Relaxed structures from a DFT study of the reaction Ni* + SiCl4(g) → [1 Si in Ni's place, with 2 Cl adsorbed]* + NiCl2(g) at a top Ni atom (originally bonded to 5 O) on bare NiO(100)

They can include metastable forms and reference structures, such as a clean host or a free molecule. Learned potentials proposed many of the starting structures, and made any amorphous part.

A slab (Cl2Ni79O80Si, net moment 2 μB), relaxed in r2SCAN+rVV10 with the first 64 atoms held:
162
Lattice="11.7531 0 0 2.9383 11.7208 0 0 0 27.5" pbc="T T F"
O 0 0.001 6
O 2.938 0.001 6
O 5.876 0.001 6
O 8.815 0.001 6
Ni 1.469 1.471 6.013
Ni 4.407 1.471 6.012
Ni 7.346 1.471 6.012
Ni 10.284 1.471 6.012
O 2.938 2.932 6
O 5.876 2.932 6
O 8.815 2.932 6
O 11.753 2.932 6
Ni 1.469 4.401 6.013
Ni 4.407 4.401 6.013
Ni 7.346 4.401 6.013
Ni 10.284 4.401 6.013
O 2.938 5.862 6
O 5.876 5.862 6
O 8.815 5.862 6
O 11.753 5.862 6
Ni 4.407 7.331 6.013
Ni 7.346 7.331 6.013
Ni 10.284 7.331 6.013
Ni 13.222 7.331 6.013
O 2.938 8.792 6
O 5.877 8.792 6
O 8.815 8.792 6
O 11.753 8.792 6
Ni 4.407 10.261 6.013
Ni 7.346 10.261 6.013
Ni 10.284 10.261 6.013
Ni 13.222 10.261 6.013
Ni 2.938 2.915 8.049
Ni 5.877 2.915 8.049
Ni 8.815 2.915 8.049
Ni 11.753 2.915 8.049
Ni 2.938 5.845 8.049
Ni 5.877 5.845 8.049
Ni 8.815 5.845 8.049
Ni 11.753 5.845 8.049
Ni 2.938 8.775 8.049
Ni 5.877 8.775 8.049
Ni 8.815 8.775 8.049
Ni 11.753 8.775 8.049
Ni 2.938 11.705 8.049
Ni 5.876 11.705 8.049
Ni 8.815 11.705 8.049
Ni 11.753 11.705 8.049
O 1.469 1.448 8.062
O 4.407 1.448 8.061
O 7.346 1.448 8.061
O 10.284 1.448 8.062
O 1.469 4.378 8.062
O 4.407 4.378 8.062
O 7.346 4.378 8.062
O 10.284 4.378 8.062
O 4.407 7.308 8.062
O 7.346 7.308 8.062
O 10.284 7.308 8.062
O 13.222 7.308 8.062
O 4.407 10.238 8.062
O 7.346 10.238 8.062
O 10.284 10.238 8.062
O 13.222 10.238 8.062
Ni 1.469 1.439 10.134
Ni 4.412 1.439 10.135
Ni 7.343 1.446 10.14
Ni 10.284 1.448 10.136
O 2.938 2.906 10.12
O 5.882 2.91 10.137
O 8.813 2.911 10.139
O 11.75 2.905 10.138
Ni 1.46 4.363 10.138
Ni 4.412 4.363 10.137
Ni 7.348 4.37 10.14
Ni 10.283 4.374 10.144
O 2.94 5.834 10.116
O 5.874 5.838 10.14
O 8.812 5.832 10.139
O 11.754 5.832 10.135
Ni 4.409 7.296 10.096
Ni 7.352 7.297 10.14
Ni 10.286 7.295 10.134
Ni 13.211 7.299 10.123
O 2.94 8.766 10.123
O 5.876 8.763 10.116
O 8.815 8.764 10.122
O 11.754 8.772 10.127
Ni 4.408 10.242 10.124
Ni 7.354 10.241 10.137
Ni 10.285 10.235 10.13
Ni 13.215 10.24 10.126
O 5.877 11.695 10.133
O 8.821 11.698 10.133
O 11.755 11.705 10.131
O 14.683 11.696 10.127
O 1.459 1.414 12.195
O 4.426 1.42 12.196
O 10.282 1.438 12.21
O 7.344 1.452 12.214
Ni 2.941 2.888 12.183
Ni 5.86 2.91 12.243
Ni 8.815 2.905 12.224
Ni 11.759 2.902 12.233
O 1.463 4.359 12.238
O 4.418 4.379 12.22
O 7.335 4.38 12.236
O 10.275 4.367 12.222
Ni 2.911 5.784 12.154
Ni 5.893 5.807 12.217
Ni 8.807 5.847 12.247
Ni 11.763 5.813 12.237
O 4.401 7.296 12.238
O 7.325 7.279 12.222
O 10.304 7.28 12.195
O 13.232 7.307 12.186
Ni 2.913 8.783 12.168
Ni 5.911 8.785 12.158
Ni 8.821 8.752 12.184
Ni 11.75 8.756 12.211
O 4.393 10.217 12.187
O 7.348 10.223 12.23
O 10.305 10.238 12.192
O 13.228 10.223 12.211
Ni 2.938 11.694 12.213
Ni 5.891 11.678 12.231
Ni 8.817 11.682 12.23
Ni 11.748 11.705 12.212
Si 4.394 7.297 13.984
O 2.948 2.802 14.14
O 3.139 6.099 14.134
O 5.594 8.55 14.136
O 8.904 8.736 14.14
Ni 13.227 7.264 14.25
O 3.143 8.545 14.241
Ni 10.296 10.211 14.248
Ni 13.185 10.254 14.249
Ni 1.481 1.395 14.253
Ni 4.407 1.41 14.255
Ni 7.333 1.436 14.271
Ni 10.287 1.425 14.265
O 5.876 2.946 14.291
O 8.815 2.892 14.271
O 11.739 2.86 14.269
Ni 7.368 4.33 14.27
Ni 10.293 4.359 14.278
O 8.764 5.818 14.292
O 11.769 5.816 14.275
O 5.609 6.083 14.301
Ni 10.291 7.27 14.254
O 11.811 8.76 14.259
Ni 4.417 10.206 14.252
O 2.923 11.635 14.267
O 5.878 11.639 14.262
O 8.838 11.696 14.268
O 11.753 11.695 14.261
Ni 1.488 4.262 14.445
Ni 4.27 4.37 14.419
Ni 7.332 7.43 14.423
Ni 7.425 10.204 14.441
Cl 2.623 4.433 16.462
Cl 7.263 9.049 16.457

A slab (Cl2Ni79O80Si, net moment 2 μB), relaxed in r2SCAN+rVV10 with the first 64 atoms held:
162
Lattice="11.7531 0 0 2.9383 11.7208 0 0 0 27.5" pbc="T T F"
O 0 0.001 6
O 2.938 0.001 6
O 5.876 0.001 6
O 8.815 0.001 6
Ni 1.469 1.471 6.013
Ni 4.407 1.471 6.012
Ni 7.346 1.471 6.012
Ni 10.284 1.471 6.012
O 2.938 2.932 6
O 5.876 2.932 6
O 8.815 2.932 6
O 11.753 2.932 6
Ni 1.469 4.401 6.013
Ni 4.407 4.401 6.013
Ni 7.346 4.401 6.013
Ni 10.284 4.401 6.013
O 2.938 5.862 6
O 5.876 5.862 6
O 8.815 5.862 6
O 11.753 5.862 6
Ni 4.407 7.331 6.013
Ni 7.346 7.331 6.013
Ni 10.284 7.331 6.013
Ni 13.222 7.331 6.013
O 2.938 8.792 6
O 5.877 8.792 6
O 8.815 8.792 6
O 11.753 8.792 6
Ni 4.407 10.261 6.013
Ni 7.346 10.261 6.013
Ni 10.284 10.261 6.013
Ni 13.222 10.261 6.013
Ni 2.938 2.915 8.049
Ni 5.877 2.915 8.049
Ni 8.815 2.915 8.049
Ni 11.753 2.915 8.049
Ni 2.938 5.845 8.049
Ni 5.877 5.845 8.049
Ni 8.815 5.845 8.049
Ni 11.753 5.845 8.049
Ni 2.938 8.775 8.049
Ni 5.877 8.775 8.049
Ni 8.815 8.775 8.049
Ni 11.753 8.775 8.049
Ni 2.938 11.705 8.049
Ni 5.876 11.705 8.049
Ni 8.815 11.705 8.049
Ni 11.753 11.705 8.049
O 1.469 1.448 8.062
O 4.407 1.448 8.061
O 7.346 1.448 8.061
O 10.284 1.448 8.062
O 1.469 4.378 8.062
O 4.407 4.378 8.062
O 7.346 4.378 8.062
O 10.284 4.378 8.062
O 4.407 7.308 8.062
O 7.346 7.308 8.062
O 10.284 7.308 8.062
O 13.222 7.308 8.062
O 4.407 10.238 8.062
O 7.346 10.238 8.062
O 10.284 10.238 8.062
O 13.222 10.238 8.062
Ni 1.47 1.444 10.137
Ni 4.404 1.44 10.13
Ni 7.35 1.44 10.128
Ni 10.283 1.444 10.136
O 2.935 2.909 10.135
O 5.877 2.91 10.117
O 8.819 2.908 10.133
O 11.756 2.911 10.136
Ni 1.466 4.368 10.135
Ni 4.405 4.363 10.133
Ni 7.355 4.366 10.139
Ni 10.284 4.373 10.14
O 2.94 5.839 10.135
O 5.874 5.839 10.12
O 8.815 5.835 10.136
O 11.757 5.834 10.138
Ni 4.405 7.299 10.098
Ni 7.355 7.3 10.127
Ni 10.283 7.299 10.139
Ni 13.215 7.301 10.134
O 2.94 8.763 10.125
O 5.872 8.764 10.127
O 8.813 8.768 10.131
O 11.754 8.765 10.132
Ni 4.404 10.241 10.128
Ni 7.35 10.237 10.128
Ni 10.285 10.231 10.134
Ni 13.215 10.239 10.141
O 2.938 11.698 10.131
O 5.875 11.693 10.13
O 8.812 11.694 10.128
O 11.754 11.695 10.127
O 1.48 1.449 12.205
O 4.393 1.418 12.189
O 7.355 1.426 12.18
O 10.286 1.442 12.204
Ni 2.955 2.906 12.234
Ni 5.877 2.894 12.178
Ni 8.812 2.902 12.227
Ni 11.751 2.896 12.219
O 1.481 4.375 12.226
O 4.399 4.381 12.217
O 7.35 4.368 12.234
O 10.291 4.368 12.215
Ni 2.928 5.798 12.2
Ni 5.902 5.792 12.162
Ni 8.806 5.817 12.239
Ni 11.754 5.834 12.23
O 7.331 7.306 12.195
O 10.276 7.286 12.207
O 13.245 7.283 12.213
Ni 2.903 8.795 12.179
Ni 5.893 8.784 12.178
Ni 8.818 8.754 12.219
Ni 11.753 8.761 12.22
O 4.41 10.214 12.205
O 7.332 10.215 12.212
O 10.272 10.221 12.202
O 13.221 10.219 12.233
Ni 2.931 11.692 12.217
Ni 5.867 11.691 12.218
Ni 8.82 11.693 12.208
Ni 11.757 11.684 12.216
O 4.4 7.307 12.253
Si 4.409 7.3 13.999
O 5.863 2.817 14.137
O 5.663 6.107 14.149
Ni 4.407 1.426 14.247
Ni 7.342 1.418 14.243
O 3.18 8.517 14.202
O 11.725 8.705 14.22
O 2.97 11.708 14.216
O 8.814 11.667 14.245
O 11.715 11.704 14.227
Ni 1.477 1.418 14.263
Ni 10.283 1.406 14.27
O 2.944 2.928 14.282
O 8.836 2.875 14.259
O 11.75 2.887 14.262
Ni 1.448 4.3 14.26
Ni 10.274 4.348 14.27
O 8.804 5.826 14.273
O 11.812 5.801 14.271
O 3.196 6.052 14.278
Ni 7.337 7.267 14.259
Ni 10.282 7.269 14.265
Ni 13.237 7.319 14.289
O 5.647 8.556 14.25
O 8.763 8.755 14.264
Ni 4.365 10.216 14.285
Ni 10.295 10.202 14.263
Ni 7.379 10.252 14.252
O 5.886 11.641 14.266
Ni 4.54 4.368 14.399
Ni 7.34 4.265 14.452
Ni 13.165 10.283 14.452
Cl 6.256 4.442 16.473
Cl 13.46 10.024 16.625

A slab (Cl2Ni79O80Si, net moment 2 μB), relaxed in r2SCAN+rVV10 with the first 64 atoms held:
162
Lattice="11.7531 0 0 2.9383 11.7208 0 0 0 27.5" pbc="T T F"
O 0 0.001 6
O 2.938 0.001 6
O 5.876 0.001 6
O 8.815 0.001 6
Ni 1.469 1.471 6.013
Ni 4.407 1.471 6.012
Ni 7.346 1.471 6.012
Ni 10.284 1.471 6.012
O 2.938 2.932 6
O 5.876 2.932 6
O 8.815 2.932 6
O 11.753 2.932 6
Ni 1.469 4.401 6.013
Ni 4.407 4.401 6.013
Ni 7.346 4.401 6.013
Ni 10.284 4.401 6.013
O 2.938 5.862 6
O 5.876 5.862 6
O 8.815 5.862 6
O 11.753 5.862 6
Ni 4.407 7.331 6.013
Ni 7.346 7.331 6.013
Ni 10.284 7.331 6.013
Ni 13.222 7.331 6.013
O 2.938 8.792 6
O 5.877 8.792 6
O 8.815 8.792 6
O 11.753 8.792 6
Ni 4.407 10.261 6.013
Ni 7.346 10.261 6.013
Ni 10.284 10.261 6.013
Ni 13.222 10.261 6.013
Ni 2.938 2.915 8.049
Ni 5.877 2.915 8.049
Ni 8.815 2.915 8.049
Ni 11.753 2.915 8.049
Ni 2.938 5.845 8.049
Ni 5.877 5.845 8.049
Ni 8.815 5.845 8.049
Ni 11.753 5.845 8.049
Ni 2.938 8.775 8.049
Ni 5.877 8.775 8.049
Ni 8.815 8.775 8.049
Ni 11.753 8.775 8.049
Ni 2.938 11.705 8.049
Ni 5.876 11.705 8.049
Ni 8.815 11.705 8.049
Ni 11.753 11.705 8.049
O 1.469 1.448 8.062
O 4.407 1.448 8.061
O 7.346 1.448 8.061
O 10.284 1.448 8.062
O 1.469 4.378 8.062
O 4.407 4.378 8.062
O 7.346 4.378 8.062
O 10.284 4.378 8.062
O 4.407 7.308 8.062
O 7.346 7.308 8.062
O 10.284 7.308 8.062
O 13.222 7.308 8.062
O 4.407 10.238 8.062
O 7.346 10.238 8.062
O 10.284 10.238 8.062
O 13.222 10.238 8.062
Ni 1.469 1.442 10.136
Ni 4.407 1.441 10.135
Ni 7.345 1.441 10.133
Ni 10.285 1.442 10.134
O 2.937 2.908 10.129
O 5.879 2.91 10.132
O 8.814 2.908 10.132
O 11.75 2.907 10.131
Ni 1.462 4.365 10.141
Ni 4.406 4.362 10.128
Ni 7.351 4.368 10.129
Ni 10.284 4.374 10.136
O 2.941 5.839 10.128
O 5.874 5.842 10.131
O 8.811 5.836 10.134
O 11.756 5.835 10.13
Ni 4.407 7.299 10.1
Ni 7.353 7.305 10.132
Ni 10.284 7.303 10.135
Ni 13.214 7.301 10.131
O 2.942 8.763 10.131
O 5.873 8.764 10.129
O 8.812 8.768 10.128
O 11.757 8.768 10.134
Ni 4.409 10.241 10.132
Ni 7.352 10.24 10.143
Ni 10.284 10.232 10.136
Ni 13.218 10.237 10.131
O 2.936 11.694 10.133
O 5.877 11.695 10.131
O 8.818 11.697 10.131
O 11.755 11.697 10.132
O 1.458 1.429 12.199
O 4.418 1.438 12.199
O 7.35 1.447 12.199
O 10.278 1.424 12.199
Ni 2.932 2.896 12.216
Ni 5.871 2.898 12.218
Ni 8.822 2.897 12.213
Ni 11.753 2.9 12.218
O 1.47 4.362 12.235
O 4.414 4.384 12.202
O 7.338 4.377 12.213
O 10.271 4.366 12.206
Ni 2.907 5.791 12.179
Ni 5.897 5.806 12.183
Ni 8.817 5.839 12.223
Ni 11.754 5.82 12.219
O 7.324 7.29 12.209
O 10.285 7.296 12.193
O 13.243 7.298 12.208
Ni 2.919 8.779 12.187
Ni 5.908 8.794 12.186
Ni 8.815 8.767 12.216
Ni 11.753 8.752 12.223
O 4.402 10.207 12.207
O 7.345 10.221 12.235
O 10.297 10.228 12.205
O 13.233 10.215 12.214
Ni 2.944 11.69 12.223
Ni 5.885 11.69 12.222
Ni 8.814 11.687 12.22
Ni 11.747 11.692 12.212
O 4.406 7.293 12.266
Si 4.406 7.287 14.012
O 5.918 0.003 14.231
O 11.713 2.844 14.23
O 2.97 2.871 14.213
Ni 7.384 4.311 14.249
O 11.721 5.846 14.218
O 3.185 6.064 14.207
O 5.627 8.508 14.212
O 8.844 8.719 14.214
O 5.846 11.7 14.221
Ni 1.474 1.427 14.267
Ni 4.403 1.421 14.268
Ni 7.346 1.429 14.257
Ni 10.286 1.41 14.259
O 5.887 2.944 14.261
O 8.82 2.884 14.258
Ni 4.371 4.36 14.279
Ni 10.296 4.352 14.271
O 8.759 5.808 14.263
O 5.651 6.046 14.254
Ni 13.226 7.237 14.287
Ni 7.339 7.328 14.287
Ni 10.282 7.28 14.258
O 3.158 8.529 14.256
O 11.807 8.757 14.264
Ni 4.445 10.21 14.288
Ni 10.273 10.206 14.269
Ni 13.185 10.247 14.258
O 2.927 11.624 14.265
O 11.75 11.68 14.255
Ni 1.408 4.282 14.455
Ni 7.406 10.293 14.455
Cl 1.661 4.576 16.625
Cl 7.152 9.993 16.625

A slab (Cl2Ni79O80Si, net moment 2 μB), relaxed in r2SCAN+rVV10 with the first 64 atoms held:
162
Lattice="11.7531 0 0 2.9383 11.7208 0 0 0 27.5" pbc="T T F"
O 0 0.001 6
O 2.938 0.001 6
O 5.876 0.001 6
O 8.815 0.001 6
Ni 1.469 1.471 6.013
Ni 4.407 1.471 6.012
Ni 7.346 1.471 6.012
Ni 10.284 1.471 6.012
O 2.938 2.932 6
O 5.876 2.932 6
O 8.815 2.932 6
O 11.753 2.932 6
Ni 1.469 4.401 6.013
Ni 4.407 4.401 6.013
Ni 7.346 4.401 6.013
Ni 10.284 4.401 6.013
O 2.938 5.862 6
O 5.876 5.862 6
O 8.815 5.862 6
O 11.753 5.862 6
Ni 4.407 7.331 6.013
Ni 7.346 7.331 6.013
Ni 10.284 7.331 6.013
Ni 13.222 7.331 6.013
O 2.938 8.792 6
O 5.877 8.792 6
O 8.815 8.792 6
O 11.753 8.792 6
Ni 4.407 10.261 6.013
Ni 7.346 10.261 6.013
Ni 10.284 10.261 6.013
Ni 13.222 10.261 6.013
Ni 2.938 2.915 8.049
Ni 5.877 2.915 8.049
Ni 8.815 2.915 8.049
Ni 11.753 2.915 8.049
Ni 2.938 5.845 8.049
Ni 5.877 5.845 8.049
Ni 8.815 5.845 8.049
Ni 11.753 5.845 8.049
Ni 2.938 8.775 8.049
Ni 5.877 8.775 8.049
Ni 8.815 8.775 8.049
Ni 11.753 8.775 8.049
Ni 2.938 11.705 8.049
Ni 5.876 11.705 8.049
Ni 8.815 11.705 8.049
Ni 11.753 11.705 8.049
O 1.469 1.448 8.062
O 4.407 1.448 8.061
O 7.346 1.448 8.061
O 10.284 1.448 8.062
O 1.469 4.378 8.062
O 4.407 4.378 8.062
O 7.346 4.378 8.062
O 10.284 4.378 8.062
O 4.407 7.308 8.062
O 7.346 7.308 8.062
O 10.284 7.308 8.062
O 13.222 7.308 8.062
O 4.407 10.238 8.062
O 7.346 10.238 8.062
O 10.284 10.238 8.062
O 13.222 10.238 8.062
Ni 1.471 1.44 10.139
Ni 4.409 1.44 10.139
Ni 7.343 1.443 10.136
Ni 10.284 1.444 10.133
O 2.939 2.905 10.13
O 5.878 2.912 10.135
O 8.81 2.908 10.134
O 11.75 2.904 10.132
Ni 1.463 4.362 10.141
Ni 4.408 4.362 10.132
Ni 7.35 4.37 10.134
Ni 10.282 4.373 10.139
O 2.942 5.835 10.123
O 5.873 5.839 10.134
O 8.812 5.833 10.133
O 11.757 5.832 10.126
Ni 4.407 7.296 10.098
Ni 7.353 7.301 10.136
Ni 10.285 7.298 10.13
Ni 13.214 7.298 10.127
O 2.94 8.762 10.127
O 5.871 8.765 10.12
O 8.812 8.769 10.117
O 11.757 8.77 10.127
Ni 4.408 10.242 10.127
Ni 7.351 10.243 10.139
Ni 10.286 10.235 10.13
Ni 13.218 10.238 10.128
O 2.937 11.695 10.13
O 5.878 11.697 10.134
O 8.818 11.7 10.134
O 11.757 11.7 10.127
O 1.469 1.421 12.209
O 4.419 1.432 12.207
O 7.344 1.445 12.207
O 10.278 1.428 12.199
Ni 2.935 2.894 12.218
Ni 5.871 2.901 12.225
Ni 8.818 2.901 12.217
Ni 11.754 2.899 12.22
O 1.471 4.356 12.235
O 4.418 4.382 12.211
O 7.336 4.379 12.223
O 10.268 4.365 12.21
Ni 2.903 5.785 12.174
Ni 5.904 5.816 12.198
Ni 8.81 5.85 12.239
Ni 11.754 5.815 12.216
O 7.325 7.287 12.215
O 10.296 7.291 12.181
O 13.238 7.296 12.199
Ni 2.913 8.776 12.178
Ni 5.907 8.785 12.166
Ni 8.819 8.76 12.182
Ni 11.754 8.752 12.214
O 4.396 10.212 12.195
O 7.343 10.227 12.233
O 10.305 10.238 12.19
O 13.233 10.219 12.211
Ni 2.943 11.694 12.218
Ni 5.888 11.682 12.24
Ni 8.814 11.683 12.231
Ni 11.75 11.698 12.209
O 4.39 7.281 12.251
Si 4.395 7.285 13.998
O 5.587 8.54 14.149
O 8.9 8.747 14.139
O 11.717 2.84 14.23
O 2.974 2.859 14.218
O 11.724 5.842 14.219
O 3.173 6.058 14.2
Ni 10.285 7.277 14.243
O 3.135 8.52 14.248
Ni 10.298 10.209 14.248
Ni 1.48 1.42 14.275
Ni 4.405 1.416 14.266
Ni 7.342 1.43 14.264
Ni 10.286 1.417 14.257
O 5.89 2.948 14.27
O 8.814 2.887 14.262
Ni 7.387 4.333 14.258
Ni 4.371 4.365 14.286
Ni 10.29 4.359 14.275
O 8.761 5.824 14.28
O 5.64 6.073 14.276
Ni 13.222 7.234 14.276
O 11.816 8.76 14.256
Ni 4.416 10.203 14.26
Ni 13.188 10.248 14.25
O 2.93 11.628 14.266
O 5.872 11.654 14.271
O 8.838 11.703 14.266
O 11.752 11.687 14.258
Ni 7.34 7.43 14.412
Ni 7.426 10.214 14.45
Ni 1.41 4.279 14.453
Cl 7.261 9.081 16.463
Cl 1.672 4.537 16.629
